Relaxed structures from a DFT study of these cases:
- B on Si's site with added H near the interface of SiO2 on Si(001)
- B on Si's site near the interface of SiO2 on Si(001)

They can include metastable forms and reference structures, such as a clean host or a free molecule. Learned potentials proposed many of the starting structures, and made any amorphous part.

A periodic cell (BH7O86Si165), relaxed in r2SCAN:
259
Lattice="12.1738 0 0 0 12.1738 0 -0.3008 0.1299 29.8115" pbc="T T T"
O 0.975 8.331 0.003
O 5.983 6.073 0.106
Si 9.369 11.254 0.109
O 3.823 1.391 0.216
Si 2.471 8.952 0.406
Si 2.273 0.926 0.543
O 10.43 10.096 0.479
Si 4.494 5.554 0.64
Si 11.735 7.681 0.632
Si 7.126 10.569 0.631
Si 5.302 1.925 0.703
Si 11.92 3.912 0.733
Si 7.472 6.621 0.674
Si 9.572 3.288 0.894
O 9.885 0.311 1.011
Si 2.335 10.985 1.686
Si 3.529 7.343 1.826
Si 6.126 0.083 1.929
Si 7.216 8.593 1.936
Si 10.918 9.437 1.924
Si 1.127 2.437 1.951
Si 8.426 4.97 2.037
Si 12.112 5.873 1.982
Si 4.833 3.739 2.074
Si 9.672 1.399 2.22
Si 5.337 8.012 3.244
Si 0.525 10.421 3.167
Si 4.186 11.563 3.152
Si 2.929 3.143 3.319
Si 1.775 6.644 3.261
Si 9.052 9.1 3.335
Si 7.816 0.694 3.439
Si 6.655 4.289 3.413
Si 10.26 5.559 3.388
Si 11.592 1.785 3.451
Si 1.135 8.553 4.546
Si 3.554 1.223 4.568
Si 6.004 6.183 4.647
Si 4.766 9.807 4.636
Si 10.888 3.683 4.696
Si 2.373 4.921 4.725
Si 8.456 10.969 4.678
Si -0.039 12.113 4.728
Si 7.217 2.489 4.793
Si 9.665 7.348 4.761
Si 1.787 0.612 6.025
Si 5.341 1.842 6.023
Si 4.21 5.532 6.042
Si 11.532 7.975 6.024
Si 2.94 9.161 5.976
Si 6.611 10.371 6.02
Si 9.077 3.077 6.084
Si 0.531 4.31 6.052
Si 7.814 6.739 6.063
Si 10.273 11.567 6.06
Si 9.684 1.243 7.415
Si 1.149 2.458 7.376
Si 4.78 3.68 7.389
Si 8.444 4.909 7.418
Si -0.065 6.139 7.396
Si 3.575 7.358 7.38
Si 7.228 8.561 7.419
Si 10.888 9.759 7.425
Si 2.364 10.967 7.387
Si 6.001 12.204 7.378
Si 7.832 0.644 8.742
Si 4.182 11.589 8.741
Si 11.507 1.877 8.768
Si 2.959 3.079 8.751
Si 6.612 4.271 8.755
Si 10.282 5.525 8.761
Si 1.762 6.731 8.751
Si 5.401 7.942 8.764
Si 9.064 9.14 8.793
Si 0.535 10.396 8.767
Si -0.071 0.057 10.126
Si 3.564 1.246 10.105
Si 7.237 2.463 10.122
Si 10.917 3.718 10.142
Si 2.356 4.899 10.118
Si 6.011 6.099 10.126
Si 1.114 8.543 10.102
Si 4.813 9.784 10.099
Si 8.447 11.001 10.106
Si 9.675 7.301 10.164
Si 2.951 9.191 11.405
Si 1.744 0.66 11.495
Si 5.394 1.849 11.457
Si 9.066 3.106 11.473
Si 0.574 4.328 11.536
Si 4.188 5.451 11.493
Si 7.833 6.676 11.513
Si 11.513 7.897 11.522
Si 6.62 10.406 11.467
Si 10.265 11.625 11.466
Si 3.733 7.412 12.701
Si 9.677 1.296 12.825
Si 7.217 8.557 12.782
Si 10.845 9.766 12.776
Si 2.323 10.963 12.795
Si 5.998 12.227 12.839
Si 1.187 2.49 12.894
Si 4.802 3.629 12.877
Si 8.46 4.867 12.927
Si 0.085 6.147 12.966
H 2.494 7.191 13.722
Si 9.005 9.195 14.133
Si 0.512 10.253 14.121
Si 4.133 11.58 14.141
Si 7.832 0.742 14.175
Si 11.494 1.893 14.208
Si 10.373 5.508 14.197
Si 5.424 8.001 14.196
Si 3.008 3.082 14.31
Si 6.583 4.23 14.29
B 1.488 6.625 14.404
Si 9.698 7.381 15.449
Si -0.104 12.132 15.401
Si 2.36 5.064 15.476
Si 5.946 6.153 15.512
Si 1.054 8.353 15.495
Si 8.364 11.056 15.456
Si 3.563 1.132 15.641
Si 10.898 3.693 15.643
Si 4.747 9.796 15.557
Si 7.138 2.386 15.757
Si 7.919 6.583 16.669
Si 10.295 11.413 16.722
Si 1.754 0.077 16.798
Si 2.78 9.281 16.781
Si 6.424 10.924 16.789
Si 8.871 3.545 16.898
Si 0.668 4.32 16.894
Si 11.272 8.421 16.872
Si 5.521 1.047 17.003
Si 4.18 5.608 16.954
O 8.27 5.056 17.145
O 10.787 9.934 17.22
O 2.24 10.753 17.238
H 4.591 4.328 17.608
O 0.378 5.736 17.64
H 10.063 0.106 17.909
O 7.835 7.621 17.926
O 1.094 3.294 18.094
O 1.292 0.705 18.23
O 3.042 8.431 18.174
O 6.862 10.153 18.186
O 9.218 3.098 18.437
O 11.351 7.832 18.396
Si 4.11 7.293 18.649
Si 7.003 8.668 18.825
Si 11.688 6.332 18.861
Si 1.593 2.072 19.023
O 10.33 5.483 19.006
O 5.513 8.057 18.956
Si 4.609 1.343 19.209
O 3.198 2.181 19.253
Si 9.644 4.151 19.604
O 4.333 12.014 19.805
O 3.694 6.708 20.132
O 5.625 2.134 20.196
O 0.397 6.311 20.193
O 7.804 8.81 20.219
O 0.771 2.005 20.418
O 8.37 4.624 20.447
O 10.747 3.428 20.5
H 2.129 11.011 20.578
O 6.048 5.719 20.802
Si 3.458 11.392 21.048
O 10.587 0.877 21.13
O 8.003 1.486 21.088
H 2.388 7.964 21.087
O 8.7 11.151 21.109
Si 11.53 2.206 21.173
Si 4.682 6.357 21.392
Si 6.547 2.031 21.52
Si 7.245 4.924 21.538
Si 8.108 9.705 21.533
Si 9.107 0.441 21.642
Si 0.529 6.931 21.674
O 4.199 10.102 21.684
O 1.71 8.027 21.768
O 6.704 3.518 22.141
O 11.311 7.643 22.064
O 3.339 0.356 22.198
O 5.049 7.704 22.196
O 3.983 5.247 22.332
O 6.714 9.828 22.331
O 9.195 9.047 22.513
O 5.858 1.066 22.635
Si 5.226 9.261 22.592
O 11.775 2.654 22.71
O 0.774 5.666 22.652
O 7.761 5.842 22.771
Si 4.331 1.133 23.204
O 3.896 2.683 23.169
O 9.966 4.584 23.194
Si 10.382 8.241 23.226
O 9.026 0.509 23.26
Si 3.867 4.229 23.586
Si 10.991 3.511 23.84
Si 8.946 5.654 23.858
O 9.719 7.047 24.108
Si 1.068 5.295 24.187
O 11.282 9.15 24.228
O 4.971 9.429 24.192
O 2.448 4.487 24.303
O 11.296 0.241 24.461
Si 9.841 0.928 24.582
O 4.242 0.448 24.677
O 10.076 2.519 24.726
O -0.104 4.312 24.74
O 5.038 4.509 24.679
O 1.134 6.656 25.039
O 1.693 11.994 24.962
O 4.802 7.05 25.127
O 8.386 5.106 25.263
Si 5.429 8.505 25.447
O 7.057 8.494 25.599
Si 0.217 12.16 25.608
Si 11.175 9.379 25.837
Si 3.085 12.275 25.757
O 9.058 0.444 25.888
Si 4.942 5.618 25.856
O 9.582 9.428 26.099
O -0.249 10.753 26.302
Si 1.114 7.374 26.484
O 2.257 8.521 26.503
O 0.313 1.32 26.568
O 11.86 8.136 26.64
Si 8.066 9.265 26.617
O 2.911 1.395 26.727
Si 7.747 5.074 26.74
O 6.277 5.743 26.747
O 3.309 11.005 26.726
O 3.672 5.257 26.768
O 7.449 10.752 26.815
O 4.816 8.971 26.877
O 7.459 3.553 27.185
Si 8.276 12.094 27.179
Si 3.322 9.479 27.253
Si 1.56 1.929 27.456
O 1.752 3.55 27.617
O 1.382 6.21 27.601
O 7.271 1.035 27.758
Si 2.476 5.008 27.815
O 8.731 5.878 27.754
O 8.163 8.472 28.021
Si 7.289 2.516 28.404
O 9.326 11.729 28.355
Si 8.74 7.154 28.787
O 3.022 9.385 28.844
O 1.279 1.211 28.885
H -0.154 4.279 29.135
O 5.898 2.614 29.245
H 6.034 10.483 29.202
O 8.567 2.797 29.347
O 3.165 5.155 29.278
O 10.27 7.427 29.32

A periodic cell (BH7O86Si165), relaxed in r2SCAN:
259
Lattice="12.1738 0 0 0 12.1738 0 -0.3008 0.1299 29.8115" pbc="T T T"
O 0.978 8.327 0.005
O 5.985 6.073 0.105
Si 9.371 11.252 0.114
O 3.822 1.392 0.215
Si 2.473 8.951 0.407
Si 2.272 0.925 0.544
O 10.429 10.092 0.482
Si 4.496 5.554 0.64
Si 11.738 7.678 0.637
Si 7.127 10.568 0.633
Si 5.301 1.924 0.702
Si 11.919 3.912 0.735
Si 7.473 6.618 0.676
Si 9.571 3.286 0.897
O 9.889 0.309 1.013
Si 2.335 10.983 1.686
Si 3.53 7.341 1.827
Si 6.125 0.082 1.929
Si 7.217 8.591 1.937
Si 10.919 9.434 1.928
Si 1.125 2.436 1.953
Si 8.424 4.967 2.04
Si 12.112 5.87 1.988
Si 4.833 3.739 2.074
Si 9.672 1.396 2.222
Si 5.338 8.011 3.245
Si 0.526 10.419 3.169
Si 4.186 11.562 3.152
Si 2.93 3.143 3.319
Si 1.776 6.643 3.264
Si 9.052 9.097 3.338
Si 7.815 0.691 3.44
Si 6.653 4.286 3.417
Si 10.258 5.557 3.393
Si 11.59 1.786 3.455
Si 1.135 8.552 4.548
Si 3.556 1.224 4.567
Si 6.004 6.182 4.649
Si 4.764 9.805 4.635
Si 10.883 3.682 4.703
Si 2.374 4.92 4.728
Si 8.452 10.966 4.679
Si -0.038 12.113 4.728
Si 7.214 2.483 4.797
Si 9.662 7.345 4.767
Si 1.789 0.614 6.022
Si 5.34 1.835 6.029
Si 4.211 5.533 6.045
Si 11.532 7.974 6.026
Si 2.941 9.158 5.978
Si 6.605 10.368 6.022
Si 9.07 3.079 6.093
Si 0.53 4.31 6.054
Si 7.811 6.738 6.07
Si 10.272 11.566 6.057
Si 9.683 1.239 7.413
Si 1.152 2.459 7.375
Si 4.785 3.68 7.387
Si 8.431 4.909 7.433
Si -0.064 6.139 7.4
Si 3.575 7.356 7.387
Si 7.214 8.559 7.424
Si 10.886 9.76 7.423
Si 2.366 10.97 7.384
Si 5.991 12.193 7.388
Si 7.831 0.639 8.738
Si 2.966 3.083 8.743
Si 11.509 1.876 8.764
Si 6.595 4.281 8.778
Si 10.279 5.526 8.762
Si 1.761 6.731 8.758
Si 5.394 7.937 8.781
Si 9.056 9.145 8.784
Si 0.537 10.401 8.757
Si 4.177 11.567 8.76
Si -0.068 0.058 10.12
Si 3.574 1.25 10.093
Si 7.245 2.46 10.116
Si 10.924 3.717 10.139
Si 2.384 4.9 10.119
Si 1.124 8.559 10.095
Si 4.782 9.756 10.135
Si 8.438 10.998 10.107
Si 5.971 6.097 10.167
Si 9.65 7.305 10.152
Si 5.408 1.843 11.448
Si 1.756 0.671 11.479
Si 9.076 3.105 11.468
Si 0.591 4.339 11.515
Si 7.819 6.678 11.515
Si 11.495 7.928 11.474
Si 2.941 9.123 11.462
Si 6.612 10.39 11.468
Si 10.262 11.63 11.458
Si 4.137 5.524 11.566
Si 9.688 1.299 12.825
Si 4.838 3.644 12.845
Si 7.155 8.533 12.796
Si 10.825 9.77 12.768
Si 2.331 10.966 12.762
Si 6.006 12.219 12.837
Si 1.191 2.496 12.883
Si 8.489 4.871 12.918
Si 0.11 6.196 12.897
Si 3.367 7.325 12.942
B 1.649 6.952 14.038
Si 8.975 9.182 14.117
Si 0.505 10.318 14.084
Si 4.151 11.522 14.131
Si 7.846 0.734 14.174
Si 11.51 1.903 14.209
Si 10.419 5.537 14.165
Si 5.309 7.956 14.153
Si 3.094 2.93 14.259
Si 6.615 4.22 14.28
H 2.034 5.877 14.853
Si 9.728 7.39 15.427
Si 1.12 8.421 15.391
Si -0.087 12.157 15.415
Si 5.997 6.165 15.472
Si 8.387 11.047 15.451
Si 10.924 3.72 15.619
Si 4.792 9.764 15.561
Si 3.605 1.044 15.654
Si 7.168 2.384 15.756
Si 2.612 4.656 15.751
Si 7.957 6.592 16.657
Si 10.319 11.398 16.717
Si 11.342 8.415 16.796
Si 2.82 9.27 16.753
Si 6.457 10.917 16.789
Si 1.773 12.211 16.822
Si 8.9 3.558 16.894
Si 5.558 1.037 17.012
Si 0.663 4.238 16.957
O 8.292 5.064 17.146
Si 4.398 5.536 17.057
O 10.85 9.919 17.176
O 2.253 10.714 17.27
O 0.49 5.71 17.623
H 4.923 4.318 17.745
O 7.843 7.617 17.922
H 10.078 12.231 17.925
O 3.051 8.345 18.11
O 0.969 3.229 18.199
O 6.9 10.159 18.192
O 1.314 0.657 18.26
O 11.443 7.815 18.318
O 9.264 3.109 18.43
Si 4.15 7.279 18.66
Si 11.774 6.33 18.823
Si 7.028 8.672 18.826
O 10.423 5.466 18.973
O 5.527 8.086 18.963
Si 1.584 2.016 19.071
Si 4.612 1.341 19.206
O 3.195 2.182 19.234
Si 9.711 4.156 19.596
O 4.331 12.014 19.803
O 3.725 6.708 20.143
O 5.615 2.138 20.202
O 0.455 6.342 20.174
O 7.827 8.802 20.222
O 8.442 4.656 20.438
O 0.802 1.926 20.485
O 10.801 3.415 20.495
H 2.141 10.998 20.595
O 6.089 5.722 20.788
O 10.588 0.869 21.14
O 8.001 1.462 21.064
H 2.426 7.971 21.12
O 8.721 11.137 21.128
Si 3.471 11.384 21.055
Si 11.546 2.183 21.198
Si 4.723 6.351 21.394
Si 6.559 2.031 21.511
Si 7.295 4.931 21.519
Si 8.127 9.692 21.542
Si 9.108 0.436 21.648
Si 0.557 6.938 21.669
O 4.22 10.093 21.68
O 1.74 8.029 21.793
O 6.753 3.521 22.111
O 11.334 7.645 22.053
O 3.361 0.349 22.203
O 5.08 7.696 22.202
O 4.025 5.235 22.326
O 6.732 9.823 22.336
O 9.206 9.024 22.52
O 5.875 1.079 22.641
O 0.784 5.662 22.639
Si 5.245 9.256 22.596
O 11.779 2.638 22.732
O 7.789 5.846 22.762
Si 4.348 1.133 23.21
O 3.907 2.682 23.17
O 9.973 4.565 23.202
Si 10.406 8.23 23.224
O 9.023 0.536 23.264
Si 3.887 4.228 23.586
Si 11.002 3.505 23.859
Si 8.963 5.648 23.861
O 9.757 7.03 24.108
Si 1.081 5.3 24.177
O 11.299 9.146 24.224
O 4.98 9.424 24.194
O 2.464 4.498 24.289
O 11.295 0.233 24.461
Si 9.844 0.93 24.591
O 4.252 0.448 24.681
O -0.086 4.317 24.74
O 5.053 4.503 24.683
O 10.095 2.518 24.757
O 1.143 6.663 25.026
O 1.699 11.994 24.958
O 4.809 7.045 25.13
O 8.389 5.11 25.264
Si 5.437 8.5 25.451
O 7.064 8.489 25.6
Si 0.223 12.156 25.605
Si 11.184 9.375 25.834
Si 3.09 12.273 25.757
O 9.058 0.438 25.891
Si 4.951 5.613 25.861
O 9.59 9.425 26.09
O -0.24 10.749 26.3
Si 1.122 7.372 26.476
O 2.264 8.519 26.499
O 0.318 1.316 26.564
O 11.867 8.131 26.636
Si 8.075 9.26 26.616
O 2.914 1.392 26.728
Si 7.755 5.071 26.743
O 3.314 11.001 26.723
O 3.679 5.247 26.767
O 6.285 5.741 26.753
O 7.455 10.746 26.816
O 4.822 8.968 26.879
O 7.465 3.548 27.183
Si 8.278 12.09 27.184
Si 3.326 9.476 27.253
Si 1.562 1.925 27.457
O 1.755 3.546 27.616
O 1.387 6.204 27.588
O 7.272 1.031 27.759
Si 2.481 5.004 27.813
O 8.739 5.871 27.757
O 8.175 8.466 28.018
Si 7.29 2.513 28.404
O 9.328 11.726 28.358
Si 8.746 7.149 28.791
O 3.023 9.383 28.843
O 1.279 1.207 28.884
H -0.154 4.282 29.137
O 5.897 2.612 29.242
H 6.037 10.481 29.203
O 8.566 2.795 29.349
O 3.166 5.156 29.276
O 10.275 7.422 29.323

A periodic cell (BH7O86Si165), relaxed in r2SCAN:
259
Lattice="12.1738 0 0 0 12.1738 0 -0.3008 0.1299 29.8115" pbc="T T T"
O 0.967 8.333 0.007
O 5.971 6.074 0.107
Si 9.354 11.259 0.109
O 3.807 1.394 0.218
Si 2.462 8.957 0.412
Si 2.256 0.93 0.543
O 10.409 10.095 0.477
Si 4.484 5.556 0.647
Si 11.728 7.684 0.639
Si 7.109 10.572 0.629
Si 5.287 1.924 0.705
Si 11.903 3.913 0.737
Si 7.459 6.621 0.677
Si 9.555 3.288 0.898
O 9.871 0.31 1.017
Si 2.317 10.988 1.688
Si 3.514 7.344 1.831
Si 6.107 0.081 1.931
Si 7.198 8.594 1.935
Si 10.9 9.44 1.924
Si 1.107 2.436 1.955
Si 8.406 4.966 2.042
Si 12.095 5.873 1.989
Si 4.816 3.738 2.078
Si 9.653 1.398 2.225
Si 5.32 8.011 3.247
Si 0.505 10.421 3.168
Si 4.167 11.562 3.155
Si 2.911 3.141 3.321
Si 1.757 6.643 3.265
Si 9.033 9.097 3.336
Si 7.796 0.69 3.442
Si 6.635 4.284 3.421
Si 10.239 5.556 3.393
Si 11.571 1.785 3.457
Si 1.111 8.551 4.547
Si 3.533 1.22 4.57
Si 4.742 9.802 4.638
Si 10.861 3.68 4.704
Si 2.351 4.917 4.729
Si 5.98 6.18 4.65
Si 8.431 10.963 4.68
Si 12.112 12.11 4.73
Si 7.19 2.478 4.8
Si 9.638 7.344 4.766
Si 1.766 0.607 6.026
Si 5.316 1.827 6.034
Si 4.186 5.528 6.046
Si 11.508 7.971 6.025
Si 2.916 9.154 5.978
Si 6.584 10.363 6.024
Si 9.047 3.073 6.093
Si 0.506 4.306 6.055
Si 7.786 6.736 6.068
Si 10.249 11.559 6.059
Si 9.654 1.231 7.414
Si 1.124 2.452 7.376
Si 4.755 3.673 7.388
Si 8.403 4.904 7.428
Si 12.082 6.136 7.399
Si 3.546 7.351 7.386
Si 7.191 8.553 7.427
Si 10.86 9.753 7.426
Si 2.339 10.961 7.388
Si 5.963 12.182 7.395
Si 7.803 0.628 8.742
Si 2.936 3.074 8.747
Si 11.479 1.865 8.763
Si 6.568 4.274 8.773
Si 10.248 5.523 8.757
Si 1.732 6.725 8.759
Si 5.365 7.934 8.777
Si 9.032 9.133 8.791
Si 0.511 10.388 8.762
Si 4.148 11.551 8.768
Si -0.101 0.046 10.12
Si 3.539 1.236 10.095
Si 7.21 2.452 10.114
Si 10.886 3.709 10.127
Si 2.349 4.892 10.119
Si 1.098 8.549 10.106
Si 4.744 9.737 10.148
Si 8.409 10.985 10.112
Si 5.94 6.093 10.153
Si 9.631 7.293 10.163
Si 5.373 1.831 11.447
Si 1.723 0.645 11.481
Si 9.04 3.098 11.461
Si 0.545 4.327 11.505
Si 7.782 6.673 11.506
Si 11.48 7.899 11.494
Si 2.911 9.087 11.489
Si 6.578 10.38 11.472
Si 10.235 11.609 11.463
Si 4.112 5.52 11.553
Si 9.655 1.289 12.812
Si 4.786 3.637 12.828
Si 7.119 8.521 12.798
Si 10.804 9.748 12.776
Si 2.298 10.944 12.771
Si 5.97 12.212 12.838
Si 1.149 2.485 12.864
Si 8.441 4.866 12.906
Si 0.1 6.161 12.924
Si 3.308 7.272 12.967
Si 5.252 7.967 14.143
Si 8.945 9.165 14.118
Si 0.491 10.259 14.104
Si 4.105 11.556 14.138
Si 7.816 0.729 14.163
Si 11.471 1.888 14.2
Si 10.368 5.524 14.157
B 1.689 6.718 14.163
Si 3.021 3.02 14.258
Si 6.564 4.203 14.264
Si 2.116 5.004 15.171
Si 5.973 6.17 15.439
Si 9.701 7.378 15.442
Si 1.119 8.325 15.391
Si 8.362 11.043 15.437
Si -0.119 12.134 15.399
Si 3.538 1.099 15.649
Si 10.834 3.7 15.609
Si 4.755 9.779 15.56
Si 7.116 2.374 15.744
H 3.059 5.484 16.59
Si 7.915 6.594 16.66
Si 2.786 9.267 16.748
Si 10.295 11.379 16.708
Si 0.613 4.293 16.828
Si 11.342 8.396 16.794
Si 6.434 10.928 16.772
Si 1.73 12.218 16.81
Si 8.825 3.552 16.892
Si 5.509 1.036 16.992
O 8.215 5.059 17.153
Si 4.516 5.672 17.176
O 10.841 9.902 17.154
O 2.202 10.712 17.236
O 0.472 5.679 17.661
H 4.744 4.335 17.785
O 1.158 3.219 17.928
O 7.732 7.608 17.928
H 10.053 12.201 17.925
O 3.047 8.392 18.14
O 6.922 10.197 18.178
O 1.299 0.655 18.263
O 11.439 7.813 18.324
O 9.201 3.116 18.43
Si 11.732 6.32 18.827
Si 4.172 7.402 18.755
Si 7.033 8.729 18.85
O 10.354 5.491 18.924
Si 1.601 2.065 18.974
O 5.511 8.237 19.11
Si 4.611 1.337 19.2
O 3.202 2.183 19.232
Si 9.638 4.194 19.57
O 4.335 12.015 19.812
O 5.625 2.139 20.183
O 0.378 6.307 20.198
O 3.695 6.793 20.202
O 7.896 8.846 20.207
O 0.758 2.098 20.356
O 8.372 4.71 20.404
O 10.723 3.486 20.497
H 2.133 11.023 20.602
O 6.042 5.762 20.803
O 10.601 0.928 21.108
O 8.009 1.506 21.071
Si 11.53 2.267 21.147
H 2.381 7.97 21.12
O 8.744 11.181 21.109
Si 3.462 11.407 21.065
Si 4.697 6.399 21.443
Si 6.555 2.052 21.503
Si 7.253 4.963 21.517
Si 8.146 9.741 21.535
Si 9.129 0.479 21.631
Si 0.507 6.948 21.671
O 1.658 8.076 21.747
O 4.198 10.121 21.717
O 6.721 3.547 22.099
O 11.28 7.635 22.07
O 3.352 0.388 22.2
O 5.083 7.732 22.253
O 6.729 9.867 22.292
O 3.995 5.276 22.358
O 9.2 9.085 22.548
O 5.87 1.1 22.634
Si 5.253 9.3 22.611
O 11.787 2.701 22.686
O 0.793 5.694 22.653
O 7.763 5.864 22.763
O 9.045 0.55 23.248
Si 4.345 1.159 23.21
O 3.91 2.709 23.179
O 9.961 4.604 23.198
Si 10.379 8.252 23.244
Si 3.874 4.251 23.607
Si 10.999 3.538 23.832
Si 8.936 5.669 23.864
O 9.705 7.063 24.125
Si 1.075 5.321 24.19
O 11.298 9.148 24.238
O 5.018 9.473 24.213
O 2.45 4.506 24.312
O 11.31 0.252 24.451
Si 9.858 0.947 24.578
O 4.254 0.468 24.68
O 10.102 2.536 24.724
O -0.1 4.341 24.735
O 5.043 4.534 24.697
O 1.141 6.68 25.044
O 1.707 12.007 24.959
O 4.804 7.08 25.135
O 8.364 5.115 25.261
Si 5.447 8.527 25.464
O 7.073 8.497 25.615
Si 0.23 12.173 25.601
Si 3.095 0.115 25.759
Si 11.188 9.392 25.846
O 9.073 0.457 25.881
Si 4.941 5.649 25.87
O 9.595 9.44 26.107
O -0.237 10.769 26.299
Si 1.123 7.39 26.493
O 2.272 8.531 26.509
O 0.32 1.334 26.558
Si 8.079 9.277 26.627
O 2.916 1.407 26.731
Si 7.739 5.093 26.745
O 11.872 8.155 26.655
O 3.318 11.017 26.727
O 3.668 5.284 26.774
O 6.275 5.775 26.761
O 7.46 10.766 26.805
O 4.829 8.99 26.893
O 7.441 3.575 27.194
Si 8.282 12.111 27.172
Si 3.33 9.493 27.263
Si 1.561 1.94 27.456
O 1.751 3.561 27.611
O 1.379 6.221 27.606
O 7.269 1.052 27.735
O 8.732 5.896 27.748
Si 2.472 5.02 27.82
O 8.171 8.492 28.035
Si 7.277 2.524 28.402
O 9.319 11.745 28.357
Si 8.735 7.163 28.794
O 1.269 1.221 28.881
O 3.018 9.399 28.851
H -0.17 4.281 29.139
O 5.886 2.607 29.244
H 6.018 10.488 29.198
O 8.555 2.798 29.347
O 3.156 5.156 29.283
O 10.266 7.428 29.324
